Relaxed surfaces of Lu2MnVC3 (Cm)

Miller indices refer to the conventional cell with roughly a = 11.2 Å, b = 3.3 Å, c = 5.5 Å, beta = 112.8°. A slab's termination, or an adsorbate's site, needn't be the most stable one. Unless it was free, the lattice is the bulk crystal's, which may come from another functional.

A (31-1) slab (30 C, 20 Lu, 10 Mn and 10 V atoms), relaxed in r2SCAN with the first 14 atoms held:
70
Lattice="7.3997 0 0 -0.0205 10.3315 0 0 0 25.5052" pbc="T T F"
V 6.967 4.394 12.4
V 3.257 9.56 12.4
C 3.163 1.194 12.721
Lu 2.621 3.482 12.729
C 6.852 6.36 12.721
Lu 6.311 8.647 12.729
Lu 5.559 1.719 12.771
C 0.404 2.631 12.769
C 5.032 4.039 12.8
Lu 1.849 6.885 12.771
C 4.093 7.796 12.769
C 1.322 9.205 12.8
Mn 1.206 0.857 13.105
Mn 4.896 6.023 13.105
V 0.089 0.261 7.797
V 3.778 5.427 7.797
Lu 6.971 4.444 7.938
Lu 3.261 9.61 7.938
C 0.072 2.175 7.997
Lu 2.473 2.757 8.039
C 4.734 3.703 7.965
C 3.761 7.341 7.997
Lu 6.162 7.923 8.039
C 1.024 8.869 7.965
C 1.91 5.068 8.07
C 5.6 10.234 8.07
Mn 5.478 1.905 8.39
Mn 1.768 7.071 8.39
V 1.705 4.899 10.051
V 5.394 10.065 10.051
Lu 4.768 4.019 10.345
Lu 1.058 9.185 10.345
C 5.284 1.718 10.358
Lu 0.297 2.228 10.405
C 2.54 3.135 10.373
C 7.157 4.541 10.374
C 1.574 6.884 10.358
Lu 3.986 7.394 10.405
C 6.229 8.3 10.373
C 3.446 9.707 10.374
Mn 3.346 1.37 10.695
Mn 7.036 6.536 10.695
V 4.833 3.874 14.802
V 1.123 9.04 14.802
C 1.033 0.677 15.116
Lu 0.479 2.968 15.097
C 4.722 5.843 15.116
Lu 4.169 8.134 15.097
Lu 3.405 1.21 15.164
C 5.655 2.126 15.189
C 2.909 3.522 15.164
Lu 7.095 6.376 15.164
C 1.945 7.292 15.189
C 6.599 8.687 15.164
Mn 6.461 0.332 15.461
Mn 2.751 5.498 15.461
V 2.663 3.338 17.167
V 6.353 8.504 17.167
C 6.307 0.142 17.507
Lu 1.213 0.747 17.537
Lu 5.733 2.39 17.516
C 0.798 3 17.481
C 2.597 5.308 17.507
Lu 4.902 5.913 17.537
Lu 2.023 7.556 17.516
C 4.488 8.166 17.481
C 3.467 1.617 17.593
Mn 0.604 4.959 17.649
C 7.157 6.782 17.593
Mn 4.294 10.125 17.649

A (001) slab (12 C, 8 Lu, 4 Mn and 4 V atoms, net moment 1.3 μB), relaxed in r2SCAN with the first 14 atoms held:
28
Lattice="3.25 0 0 -1.625 5.567 0 0 0 33.6975" pbc="T T F"
Mn 0 5.209 12.67
C 0 0.821 12.918
Lu 1.625 2.582 13.442
C 0 4.143 14.332
Lu 0 0.1 15.156
C 1.625 1.882 15.716
V 0 3.032 15.978
Mn 1.625 1.701 17.719
C 0 2.879 17.968
Lu 1.625 4.641 18.491
C 1.625 0.635 19.382
Lu 0 2.159 20.205
C 1.625 3.941 20.765
V 0 5.09 21.028
Mn 0 3.283 7.737
C 1.625 4.334 7.825
Lu 1.625 0.56 8.41
C 0 2.107 9.23
Lu 1.625 3.649 10.173
C 0 5.43 10.657
V 0 1.022 10.95
Mn 1.625 3.747 22.745
C 0 4.916 23.027
Lu 0 1.112 23.511
C 1.625 2.66 24.46
Lu 0 4.213 25.274
C 0 0.46 25.871
V 1.625 1.549 25.981

A (20-1) slab (18 C, 12 Lu, 6 Mn and 6 V atoms), relaxed in r2SCAN with the first 14 atoms held:
42
Lattice="3.25 0 0 0 12.2978 0 0 0 27.8949" pbc="T T F"
Lu 0 0.022 12.192
Lu 1.625 6.171 12.192
C 1.625 3.904 12.914
C 0 10.052 12.914
Mn 1.625 2.155 13.909
Mn 0 8.304 13.909
C 1.625 0.181 13.982
V 0 4.344 14.008
C 0 6.33 13.982
V 1.625 10.493 14.008
C 0 2.623 15.018
C 1.625 8.772 15.018
Lu 0 0.374 15.703
Lu 1.625 6.523 15.703
Lu 0 3.002 7.791
Lu 1.625 9.151 7.791
C 0 0.758 8.409
C 1.625 6.907 8.409
Mn 1.625 5.136 9.347
Mn 0 11.285 9.347
V 1.625 1.105 9.379
C 1.625 3.145 9.373
V 0 7.254 9.379
C 0 9.294 9.373
C 0 5.588 10.437
C 1.625 11.737 10.437
Lu 0 3.336 11.152
Lu 1.625 9.485 11.152
Lu 1.625 3.192 16.749
Lu 0 9.341 16.749
C 1.625 0.927 17.498
C 0 7.076 17.498
Mn 0 5.358 18.491
Mn 1.625 11.507 18.491
V 0 1.333 18.577
C 0 3.355 18.587
V 1.625 7.482 18.577
C 1.625 9.504 18.587
C 1.625 5.727 19.491
C 0 11.876 19.491
Lu 1.625 3.55 20.13
Lu 0 9.699 20.13
